Relaxed structures from a DFT study of a Si dangling bond (backed by three Si, a centre of the Pb family) near the interface of SiO2 on Si(111)

They can include metastable forms and reference structures, such as a clean host or a free molecule. Learned potentials proposed many of the starting structures, and made any amorphous part.

A periodic cell (H5O85Si182, charge +1), relaxed in HSE06:
272
Lattice="11.5491 0 0 0 13.3358 0 -0.2515 0.7446 30.4363" pbc="T T T"
Si 9.542 3.626 0.543
Si 7.606 0.222 0.64
Si 11.408 0.298 0.683
Si 1.957 3.446 0.737
Si 0.031 6.874 0.723
Si 3.746 6.907 0.723
Si 9.559 10.286 0.662
Si 5.611 10.361 0.677
Si 3.812 0.411 0.783
Si 5.676 3.606 0.818
Si 7.616 6.857 0.84
Si 1.84 10.294 1.222
Si 7.579 9.168 1.348
Si 7.648 2.475 1.398
Si 11.454 2.517 1.44
Si 1.894 5.708 1.49
Si 9.603 5.804 1.484
Si 3.806 9.121 1.546
Si 11.424 9.105 1.506
Si 5.683 12.533 1.515
Si 9.527 12.485 1.48
Si 1.845 12.598 1.452
Si 5.662 5.821 1.581
Si 3.823 2.515 1.76
Si 7.647 2.474 3.785
Si 11.466 2.496 3.816
Si 9.586 5.797 3.837
Si 7.615 9.166 3.75
Si 9.539 12.488 3.833
Si 1.872 5.767 3.851
Si 5.683 5.817 3.911
Si 11.48 9.144 3.885
Si 3.775 9.151 3.916
Si 1.846 12.491 3.857
Si 5.695 12.505 3.865
Si 3.796 2.489 4.047
Si 9.553 1.374 4.618
Si 7.64 4.696 4.602
Si 1.85 8.002 4.627
Si 5.727 8.048 4.642
Si 9.519 8.032 4.598
Si 7.619 11.364 4.612
Si 11.461 11.38 4.625
Si 1.822 1.38 4.666
Si 5.747 1.371 4.681
Si 3.778 4.72 4.734
Si 11.487 4.694 4.653
Si 3.772 11.388 4.651
Si 1.833 1.356 7.024
Si 5.73 1.363 7.022
Si 9.553 1.37 6.978
Si 7.64 4.706 6.961
Si 11.485 4.701 7
Si 1.854 8.025 6.981
Si 9.547 8.042 6.972
Si 5.713 8.054 6.998
Si 3.771 11.38 7.01
Si 7.63 11.363 6.973
Si 11.47 11.374 6.982
Si 3.782 4.712 7.058
Si 7.643 0.241 7.778
Si 11.454 0.248 7.795
Si 3.781 0.267 7.793
Si 1.848 3.588 7.793
Si 5.727 3.595 7.769
Si 9.551 3.594 7.758
Si 3.784 6.94 7.784
Si 7.627 6.924 7.774
Si 11.474 6.929 7.763
Si 1.837 10.249 7.756
Si 5.705 10.272 7.781
Si 9.55 10.259 7.772
Si 1.853 3.589 10.138
Si 5.735 3.594 10.111
Si 9.554 3.599 10.105
Si -0.06 6.933 10.122
Si 3.785 6.931 10.128
Si 7.628 6.931 10.14
Si 1.832 10.242 10.11
Si 5.707 10.269 10.136
Si 9.557 10.263 10.137
Si 7.635 13.576 10.127
Si 3.78 0.264 10.158
Si 11.453 13.58 10.151
Si -0.088 2.481 10.89
Si 3.804 2.513 10.893
Si 7.649 2.463 10.889
Si 1.864 5.814 10.912
Si 5.696 5.804 10.913
Si 9.566 5.824 10.888
Si -0.086 9.139 10.948
Si 3.768 9.155 10.881
Si 7.635 9.16 10.92
Si 1.84 12.458 10.887
Si 5.709 12.483 10.937
Si 9.529 12.474 10.965
Si -0.08 2.483 13.23
Si 3.82 2.54 13.237
Si 7.665 2.458 13.235
Si 9.584 5.829 13.233
Si 3.763 9.152 13.219
Si 1.832 12.441 13.231
Si 1.879 5.812 13.272
Si 5.69 5.793 13.271
Si -0.098 9.129 13.324
Si 7.642 9.164 13.28
Si 5.708 12.485 13.301
Si 9.505 12.482 13.337
Si 1.888 1.368 13.836
Si 7.665 4.692 13.931
Si 5.696 8.042 13.944
Si 5.718 1.4 14.022
Si -0.053 4.7 14.021
Si 1.867 8.031 14.049
Si 3.768 11.356 14.024
Si 9.574 1.383 14.114
Si 9.513 8.009 14.131
Si 11.431 11.368 14.068
Si 3.77 4.726 14.181
Si 7.59 11.351 14.186
Si 1.931 1.345 16.118
Si 7.693 4.656 16.243
Si 5.691 8.041 16.258
Si 5.716 1.411 16.364
Si -0.019 4.713 16.367
Si 1.88 8.035 16.4
Si 3.736 11.343 16.369
Si 11.372 11.362 16.424
Si 9.606 1.407 16.503
Si 9.475 7.944 16.524
Si 3.771 4.735 16.623
Si 7.545 11.331 16.604
Si 3.798 13.583 17.023
Si 1.815 3.451 17.145
Si 7.446 6.787 17.148
Si 1.763 10.272 17.09
Si 0.071 13.623 17.057
Si 5.798 3.643 17.151
Si 9.616 3.678 17.229
Si -0.04 6.926 17.165
Si 7.61 13.642 17.166
Si 3.852 7.052 17.301
Si 5.554 10.154 17.269
Si 9.485 10.162 17.303
H 3.744 13.619 18.502
O 0.549 0.46 18.634
O 1.527 2.995 18.72
O 6.911 6.466 18.697
O 1.649 10.302 18.719
O 7.433 0.528 18.789
O 6.135 3.88 18.756
O 9.729 3.912 18.864
O 4.137 7.446 18.901
O 5.245 9.848 18.879
O 9.54 9.951 18.948
Si 1.201 1.634 19.539
Si 0.172 6.821 19.496
Si 6.562 5.174 19.642
Si 4.54 8.728 19.847
H 1.215 5.839 19.869
O 10.261 6.271 20.034
O 0.608 8.282 20.102
Si 1.617 9.559 20.144
O 7.98 11.679 20.086
Si 9.524 4.824 20.199
Si 8.031 13.285 20.155
O 2.546 1.101 20.257
O 9.541 13.796 20.346
O 7.932 4.911 20.45
Si 8.901 10.385 20.368
O 3.145 9.193 20.514
O 0.133 1.904 20.713
O 5.316 5.376 20.667
O 7.985 9.248 21.047
O 5.534 8.494 21.127
O 1.117 10.644 21.218
Si 10.645 0.894 21.43
O 10.055 10.722 21.422
O 7.197 13.803 21.4
O 4.766 1.392 21.546
O 10.133 4.156 21.516
Si 3.17 1.468 21.691
O -0.149 12.899 21.934
Si 6.713 9.159 22.041
Si -0.117 11.289 22.01
O 2.718 2.963 22.131
Si 5.192 5.509 22.274
Si 6.03 0.877 22.39
O 10.029 1.779 22.646
O 1.397 6.824 22.584
O 6.303 10.618 22.61
O 6.64 6.086 22.676
O 3.947 6.44 22.759
O 2.646 13.78 22.839
Si 10.435 3.344 22.861
H 0.604 7.214 22.95
O 5.121 4.103 23.069
O 0.425 3.443 23.242
O 5.582 12.978 23.298
O 6.601 2.004 23.38
O 7.112 8.4 23.436
Si 1.988 3.393 23.516
O 0.006 10.837 23.543
Si 2.557 6.342 23.605
Si 6.036 11.564 23.883
Si 7.031 6.891 24.001
Si 5.994 3.273 24.138
O 9.689 4.009 24.116
O 2.45 4.81 24.07
Si 2.267 0.71 24.396
O 8.424 6.324 24.629
O 2.342 2.298 24.651
O 0.75 13.601 24.67
O 7.22 4.058 24.806
O 4.818 11.053 24.807
O 2.295 10.875 24.949
O 7.325 11.745 24.864
H 9.853 13.1 24.879
O 2.374 7.149 25.01
Si 0.714 10.581 24.955
Si 8.643 4.758 25.053
O 5.805 6.633 25.053
O 0.576 9.022 25.3
O 3.299 13.248 25.348
O 5.026 2.852 25.362
Si 3.539 11.666 25.574
Si 11.109 13.062 25.621
O 0.005 11.549 26.038
Si 1.471 7.937 26.086
Si 7.532 11.983 26.45
O 9.095 4.645 26.606
Si 5.736 6.274 26.631
O 7.517 13.549 26.839
Si 5.091 3.258 26.919
O 8.931 11.306 26.908
O 10.963 13.962 26.947
O 5.79 4.715 27.032
O 0.349 7.134 26.964
O 7.042 7.028 27.167
O 2.467 8.59 27.188
O 3.752 11.453 27.171
O 4.372 6.807 27.279
O 6.363 11.275 27.284
O 3.638 3.317 27.599
O 5.921 2.14 27.725
O 8.491 2.412 27.822
O 10.937 3.149 27.806
O 10.632 9.38 27.799
O 1.569 1.768 27.933
Si 9.425 3.71 27.882
Si 7.302 1.358 27.953
Si -0.03 1.657 28.034
Si 3.762 8.091 28.013
O 4.885 9.24 28.03
Si 5.006 10.845 27.993
O 9.475 7.056 28.097
Si 10.91 7.792 28.067
Si 9.31 10.275 28.085
Si 7.977 7.629 28.293
O 8.074 9.24 28.26
Si 2.691 2.634 28.694
O 9.232 4.435 29.327
O 7.306 0.74 29.447
O 11.095 1.075 29.485
O 0.011 7.631 29.536
O 3.379 7.707 29.528
O 9.482 11.099 29.465
O 5.034 11.355 29.522
O 3.508 1.575 29.626
O 1.992 3.81 29.586
O 7.291 7.224 29.682
H 5.261 4.368 29.776

A periodic cell (H5O85Si182, net moment 1 μB), relaxed in HSE06:
272
Lattice="11.5491 0 0 0 13.3358 0 -0.2515 0.7446 30.4363" pbc="T T T"
Si 9.543 3.621 0.56
Si 7.607 0.211 0.657
Si 11.438 0.286 0.697
Si 0.026 6.901 0.734
Si 3.752 6.93 0.736
Si 5.603 10.339 0.69
Si 9.582 10.264 0.675
Si 3.781 0.396 0.792
Si 1.956 3.455 0.752
Si 5.674 3.602 0.837
Si 1.848 10.283 0.82
Si 7.616 6.857 0.855
Si 7.647 2.468 1.407
Si 11.458 2.509 1.447
Si 7.586 9.172 1.358
Si 1.848 12.534 1.445
Si 1.893 5.722 1.489
Si 9.608 5.805 1.487
Si 11.481 9.135 1.493
Si 3.756 9.15 1.521
Si 5.671 12.526 1.51
Si 9.539 12.477 1.476
Si 5.658 5.821 1.587
Si 3.818 2.504 1.766
Si 7.646 2.474 3.793
Si 11.47 2.496 3.824
Si 9.585 5.802 3.842
Si 11.47 9.14 3.846
Si 7.615 9.161 3.758
Si 1.847 12.505 3.821
Si 9.546 12.483 3.831
Si 1.871 5.776 3.851
Si 5.684 5.824 3.918
Si 3.779 9.149 3.87
Si 5.69 12.5 3.862
Si 3.79 2.49 4.053
Si 9.554 1.37 4.615
Si 7.64 4.699 4.603
Si 1.849 8.017 4.609
Si 9.528 8.039 4.601
Si 5.715 8.059 4.642
Si 3.759 11.383 4.631
Si 7.619 11.365 4.605
Si 11.475 11.374 4.606
Si 1.822 1.369 4.671
Si 5.742 1.367 4.677
Si 3.776 4.723 4.73
Si 11.488 4.697 4.651
Si 1.832 1.363 7.024
Si 5.728 1.362 7.019
Si 9.553 1.369 6.976
Si 7.64 4.707 6.962
Si 11.486 4.704 6.998
Si 1.854 8.028 6.964
Si 9.542 8.039 6.971
Si 5.714 8.053 6.995
Si 3.769 11.378 6.992
Si 7.63 11.363 6.967
Si 11.472 11.372 6.965
Si 3.78 4.715 7.055
Si 1.837 10.25 7.749
Si 7.643 0.241 7.775
Si 11.455 0.245 7.79
Si 3.778 0.264 7.787
Si 1.848 3.591 7.795
Si 5.725 3.596 7.766
Si 9.552 3.594 7.755
Si 3.781 6.945 7.779
Si 7.625 6.925 7.778
Si 11.476 6.933 7.759
Si 5.702 10.274 7.774
Si 9.552 10.26 7.765
Si 1.853 3.593 10.138
Si 5.734 3.595 10.108
Si 9.554 3.6 10.103
Si -0.059 6.934 10.118
Si 3.783 6.933 10.123
Si 7.626 6.93 10.141
Si 1.832 10.242 10.103
Si 5.706 10.27 10.13
Si 9.557 10.264 10.131
Si 7.635 13.577 10.124
Si 11.453 13.579 10.146
Si 3.78 0.263 10.152
Si -0.088 2.481 10.887
Si 3.803 2.512 10.89
Si 7.648 2.464 10.887
Si 1.864 5.816 10.914
Si 5.693 5.805 10.913
Si 9.566 5.826 10.887
Si -0.086 9.14 10.945
Si 3.767 9.157 10.879
Si 7.634 9.162 10.916
Si 1.839 12.458 10.884
Si 5.708 12.484 10.935
Si 9.529 12.474 10.963
Si -0.08 2.483 13.228
Si 3.82 2.54 13.235
Si 7.665 2.459 13.233
Si 9.585 5.83 13.233
Si 3.763 9.153 13.216
Si 1.832 12.441 13.228
Si 1.878 5.814 13.273
Si 5.689 5.794 13.27
Si -0.098 9.13 13.321
Si 7.641 9.165 13.277
Si 5.707 12.486 13.299
Si 9.505 12.483 13.334
Si 1.888 1.369 13.837
Si 7.665 4.693 13.933
Si 5.695 8.042 13.944
Si 5.718 1.401 14.023
Si -0.053 4.7 14.023
Si 1.867 8.033 14.05
Si 3.768 11.357 14.023
Si 9.574 1.384 14.113
Si 9.512 8.011 14.132
Si 11.43 11.369 14.068
Si 3.769 4.726 14.181
Si 7.589 11.352 14.184
Si 1.931 1.346 16.119
Si 7.693 4.657 16.245
Si 5.691 8.042 16.259
Si 5.717 1.412 16.365
Si -0.019 4.712 16.369
Si 1.88 8.036 16.402
Si 3.736 11.343 16.368
Si 11.372 11.363 16.424
Si 9.606 1.407 16.502
Si 9.475 7.946 16.526
Si 3.771 4.735 16.624
Si 7.544 11.331 16.602
Si 3.799 13.583 17.024
Si 1.815 3.451 17.148
Si 1.763 10.273 17.092
Si 0.071 13.624 17.059
Si 5.799 3.644 17.154
Si 9.616 3.678 17.232
Si 7.445 6.789 17.152
Si -0.04 6.926 17.167
Si 7.611 13.642 17.167
Si 3.852 7.053 17.303
Si 5.554 10.154 17.27
Si 9.485 10.166 17.306
H 3.745 13.619 18.503
O 0.548 0.46 18.637
O 1.529 2.994 18.724
O 6.909 6.468 18.702
O 1.65 10.303 18.723
O 7.435 0.524 18.791
O 6.134 3.881 18.761
O 9.729 3.91 18.869
O 4.138 7.447 18.904
O 5.246 9.849 18.882
O 9.538 9.962 18.953
Si 1.202 1.633 19.542
Si 0.173 6.82 19.497
Si 6.56 5.176 19.646
Si 4.542 8.729 19.85
H 1.217 5.84 19.872
O 10.263 6.269 20.039
O 0.609 8.282 20.104
Si 1.618 9.56 20.146
O 7.977 11.682 20.105
Si 9.524 4.823 20.203
Si 8.031 13.289 20.16
O 2.545 1.098 20.261
O 9.543 13.796 20.348
Si 8.901 10.388 20.375
O 7.932 4.913 20.453
O 3.145 9.193 20.517
O 0.135 1.903 20.717
O 5.315 5.377 20.673
O 7.987 9.246 21.05
O 5.535 8.495 21.13
O 1.118 10.644 21.221
Si 10.646 0.894 21.434
O 10.056 10.72 21.43
O 7.2 13.823 21.4
O 4.765 1.394 21.547
O 10.13 4.154 21.521
Si 3.169 1.467 21.695
O -0.149 12.898 21.936
Si 6.715 9.157 22.047
Si -0.115 11.288 22.018
O 2.716 2.961 22.132
Si 5.192 5.51 22.281
Si 6.03 0.881 22.394
O 10.028 1.778 22.649
O 1.393 6.824 22.591
O 6.309 10.617 22.613
O 6.639 6.088 22.679
O 3.944 6.44 22.763
O 2.647 13.778 22.843
Si 10.433 3.344 22.868
H 0.611 7.23 22.964
O 5.12 4.103 23.073
O 0.424 3.441 23.243
O 5.584 12.973 23.288
O 6.593 2.004 23.39
O 7.116 8.396 23.439
Si 1.987 3.39 23.519
O 0.013 10.836 23.548
Si 2.555 6.342 23.613
Si 6.04 11.564 23.887
Si 7.032 6.888 24.008
Si 5.989 3.276 24.149
O 9.688 4.006 24.122
O 2.448 4.808 24.069
Si 2.269 0.706 24.403
O 8.428 6.321 24.63
O 2.342 2.295 24.651
O 0.753 13.596 24.673
O 7.22 4.06 24.806
O 4.818 11.054 24.801
O 7.33 11.754 24.862
H 9.859 13.103 24.887
O 2.369 7.145 25.015
Si 0.719 10.581 24.964
O 2.298 10.879 24.955
Si 8.643 4.756 25.064
O 5.808 6.629 25.057
O 0.581 9.02 25.299
O 3.307 13.248 25.35
O 5.02 2.86 25.37
Si 3.545 11.665 25.584
Si 11.114 13.064 25.634
O 0.006 11.548 26.043
Si 1.467 7.934 26.097
Si 7.533 11.977 26.455
O 9.093 4.645 26.614
Si 5.734 6.277 26.64
O 7.508 13.54 26.85
Si 5.088 3.261 26.933
O 8.933 11.301 26.907
O 5.792 4.717 27.035
O 0.339 7.133 26.963
O 10.973 13.966 26.953
O 7.038 7.032 27.172
O 2.464 8.586 27.195
O 3.761 11.453 27.176
O 4.364 6.811 27.269
O 6.359 11.25 27.261
O 3.636 3.325 27.609
O 5.92 2.138 27.725
O 8.488 2.409 27.805
O 10.935 3.151 27.802
O 10.627 9.375 27.8
O 1.571 1.78 27.935
Si 9.422 3.706 27.892
Si 7.301 1.355 27.963
Si -0.025 1.662 28.048
Si 3.756 8.085 28.027
O 4.877 9.236 28.039
Si 5.012 10.839 28.005
O 9.468 7.053 28.096
Si 10.905 7.789 28.079
Si 9.308 10.274 28.095
Si 7.973 7.63 28.304
O 8.07 9.239 28.256
Si 2.692 2.641 28.711
O 9.225 4.422 29.336
O 7.311 0.749 29.456
O 11.092 1.087 29.493
O 0.005 7.615 29.539
O 3.382 7.677 29.532
O 9.468 11.101 29.468
O 5.077 11.359 29.522
O 3.514 1.583 29.632
O 1.99 3.816 29.597
O 7.288 7.228 29.691
H 5.263 4.363 29.793

A periodic cell (H5O85Si182, charge -1), relaxed in HSE06:
272
Lattice="11.5491 0 0 0 13.3358 0 -0.2515 0.7446 30.4363" pbc="T T T"
Si 1.855 10.276 0.333
Si 9.551 3.62 0.575
Si 7.609 0.205 0.677
Si 11.476 0.257 0.717
Si 9.616 10.242 0.695
Si 5.578 10.322 0.712
Si 3.743 0.366 0.808
Si 1.955 3.46 0.768
Si 0.034 6.945 0.75
Si 3.743 6.975 0.757
Si 5.666 3.603 0.853
Si 7.615 6.859 0.871
Si 7.646 2.47 1.413
Si 0.053 9.206 1.449
Si 7.589 9.177 1.363
Si 1.853 12.397 1.403
Si 11.464 2.491 1.453
Si 1.892 5.732 1.488
Si 9.62 5.815 1.486
Si 3.638 9.222 1.474
Si 5.663 12.521 1.51
Si 9.549 12.468 1.475
Si 5.645 5.832 1.589
Si 3.812 2.485 1.768
Si 7.647 2.475 3.798
Si 11.475 2.494 3.828
Si 9.587 5.807 3.841
Si 11.481 9.146 3.8
Si 3.773 9.155 3.822
Si 7.617 9.156 3.759
Si 1.849 12.496 3.778
Si 9.553 12.477 3.83
Si 1.871 5.785 3.85
Si 5.685 5.829 3.918
Si 5.686 12.495 3.862
Si 3.786 2.489 4.055
Si 9.557 1.366 4.612
Si 7.641 4.702 4.6
Si 11.49 4.698 4.647
Si 1.851 8.031 4.599
Si 9.545 8.049 4.586
Si 5.701 8.07 4.626
Si 3.75 11.377 4.622
Si 7.621 11.365 4.599
Si 11.487 11.368 4.597
Si 1.824 1.35 4.659
Si 5.741 1.365 4.674
Si 3.775 4.725 4.725
Si 1.832 1.361 7.013
Si 5.728 1.363 7.016
Si 9.555 1.369 6.973
Si 7.641 4.71 6.959
Si 11.487 4.705 6.994
Si 1.855 8.03 6.954
Si 9.546 8.04 6.958
Si 5.713 8.055 6.981
Si 3.769 11.377 6.982
Si 7.631 11.362 6.961
Si 11.475 11.372 6.955
Si 3.78 4.717 7.05
Si 1.838 10.25 7.746
Si 7.643 0.24 7.771
Si 11.457 0.243 7.784
Si 3.777 0.262 7.782
Si 1.848 3.588 7.789
Si 5.725 3.597 7.762
Si 9.553 3.595 7.752
Si 3.781 6.947 7.773
Si 7.626 6.93 7.768
Si 11.478 6.936 7.753
Si 5.701 10.274 7.768
Si 9.555 10.26 7.759
Si 3.78 0.263 10.147
Si 1.854 3.593 10.133
Si 5.734 3.596 10.104
Si 9.555 3.601 10.099
Si -0.059 6.935 10.113
Si 3.784 6.933 10.118
Si 7.627 6.931 10.133
Si 1.832 10.242 10.099
Si 5.707 10.27 10.124
Si 9.558 10.264 10.125
Si 7.635 13.577 10.12
Si 11.454 13.58 10.141
Si -0.087 2.481 10.885
Si 3.803 2.513 10.887
Si 7.649 2.464 10.885
Si 1.865 5.817 10.91
Si 5.694 5.806 10.909
Si 9.566 5.827 10.885
Si -0.086 9.14 10.942
Si 3.768 9.157 10.876
Si 7.635 9.162 10.913
Si 1.84 12.457 10.882
Si 5.709 12.484 10.932
Si 9.529 12.474 10.959
Si -0.08 2.484 13.225
Si 3.82 2.54 13.233
Si 7.665 2.46 13.231
Si 9.585 5.831 13.232
Si 3.764 9.153 13.214
Si 1.832 12.442 13.226
Si 1.879 5.814 13.269
Si 5.689 5.794 13.267
Si -0.098 9.13 13.319
Si 7.642 9.165 13.274
Si 5.707 12.486 13.296
Si 9.505 12.483 13.331
Si 1.888 1.369 13.837
Si 7.665 4.694 13.934
Si 5.696 8.042 13.945
Si 5.719 1.402 14.022
Si -0.053 4.7 14.022
Si 1.867 8.032 14.049
Si 3.768 11.357 14.022
Si 9.574 1.384 14.112
Si 9.512 8.012 14.133
Si 11.43 11.369 14.067
Si 3.769 4.726 14.18
Si 7.589 11.352 14.181
Si 1.931 1.346 16.119
Si 7.693 4.658 16.248
Si 5.691 8.041 16.26
Si 5.718 1.413 16.365
Si -0.019 4.711 16.369
Si 1.88 8.036 16.401
Si 3.737 11.343 16.367
Si 11.372 11.362 16.424
Si 9.607 1.407 16.502
Si 9.474 7.947 16.529
Si 3.771 4.735 16.624
Si 7.543 11.331 16.599
Si 3.799 13.584 17.025
Si 1.764 10.273 17.091
Si 0.071 13.623 17.06
Si 1.815 3.45 17.151
Si 5.798 3.644 17.158
Si 9.616 3.678 17.234
Si 7.444 6.789 17.158
Si -0.04 6.926 17.17
Si 7.612 13.64 17.167
Si 3.852 7.053 17.306
Si 5.553 10.154 17.271
Si 9.483 10.168 17.31
H 3.746 13.618 18.504
O 0.548 0.458 18.639
O 1.53 2.992 18.728
O 6.906 6.467 18.708
O 1.653 10.303 18.722
O 7.436 0.518 18.792
O 6.13 3.882 18.766
O 9.729 3.91 18.873
O 4.138 7.447 18.908
O 5.246 9.85 18.885
O 9.532 9.972 18.959
Si 1.202 1.63 19.545
Si 0.171 6.822 19.499
Si 6.557 5.176 19.652
H 1.214 5.842 19.88
Si 4.543 8.73 19.854
O 10.261 6.269 20.041
O 0.608 8.284 20.105
Si 1.618 9.562 20.146
O 7.97 11.685 20.127
Si 9.523 4.822 20.207
Si 8.029 13.292 20.166
O 2.544 1.093 20.265
O 9.544 13.792 20.348
Si 8.898 10.39 20.385
O 7.931 4.912 20.456
O 3.145 9.195 20.519
O 0.133 1.901 20.718
O 5.314 5.374 20.682
O 5.536 8.497 21.133
O 7.988 9.244 21.055
O 1.116 10.649 21.216
Si 10.644 0.892 21.438
O 10.057 10.719 21.437
O 7.201 13.846 21.398
O 10.13 4.154 21.524
O 4.762 1.395 21.551
Si 3.165 1.464 21.701
O -0.151 12.898 21.942
Si -0.113 11.287 22.025
O 2.71 2.96 22.13
Si 6.717 9.155 22.055
Si 5.189 5.508 22.293
Si 6.028 0.886 22.399
O 10.02 1.778 22.646
O 1.393 6.842 22.604
O 6.314 10.614 22.62
O 6.637 6.086 22.687
O 3.941 6.44 22.77
O 2.642 13.777 22.847
Si 10.427 3.343 22.874
H 0.63 7.275 22.985
O 5.116 4.102 23.084
O 0.419 3.43 23.245
O 5.589 12.968 23.279
O 6.584 2.004 23.401
O 7.117 8.391 23.444
Si 1.982 3.387 23.52
O 0.024 10.829 23.55
Si 2.552 6.346 23.623
Si 6.044 11.565 23.895
Si 7.03 6.884 24.02
O 9.682 4.006 24.125
O 2.438 4.808 24.063
Si 5.983 3.276 24.166
Si 2.269 0.703 24.412
O 8.428 6.317 24.635
O 2.344 2.295 24.651
O 0.755 13.594 24.684
O 7.219 4.059 24.812
O 4.815 11.055 24.797
O 7.333 11.761 24.865
H 9.863 13.109 24.898
O 2.367 7.137 25.029
Si 0.724 10.578 24.974
O 2.3 10.885 24.965
Si 8.642 4.754 25.078
O 5.806 6.626 25.066
O 0.591 9.015 25.295
O 3.315 13.25 25.35
O 5.014 2.863 25.384
Si 3.551 11.667 25.597
Si 11.115 13.063 25.651
O 0.001 11.543 26.043
Si 1.465 7.932 26.113
Si 7.531 11.973 26.466
O 9.096 4.643 26.621
Si 5.73 6.281 26.655
O 8.934 11.301 26.913
O 7.498 13.536 26.862
Si 5.083 3.262 26.952
O 5.787 4.718 27.04
O 0.332 7.133 26.969
O 10.978 13.963 26.967
O 7.039 7.028 27.179
O 2.463 8.584 27.202
O 6.353 11.233 27.246
O 3.772 11.461 27.183
O 4.361 6.82 27.274
O 3.632 3.325 27.624
O 5.92 2.137 27.733
O 8.483 2.408 27.795
O 10.934 3.144 27.8
O 10.618 9.37 27.796
O 1.573 1.786 27.937
Si 9.423 3.7 27.904
Si 7.3 1.353 27.977
Si 5.015 10.841 28.024
Si -0.022 1.659 28.067
O 9.465 7.05 28.102
Si 10.902 7.789 28.094
Si 3.749 8.088 28.05
O 4.87 9.238 28.053
Si 9.306 10.274 28.107
Si 7.972 7.63 28.315
O 8.065 9.237 28.252
Si 2.689 2.638 28.731
O 9.225 4.412 29.346
O 7.318 0.757 29.469
O 11.093 1.097 29.509
O 0 7.608 29.548
O 3.385 7.66 29.545
O 9.452 11.096 29.478
O 5.122 11.368 29.53
O 3.509 1.581 29.648
O 1.984 3.817 29.608
O 7.286 7.23 29.7
H 5.261 4.358 29.808
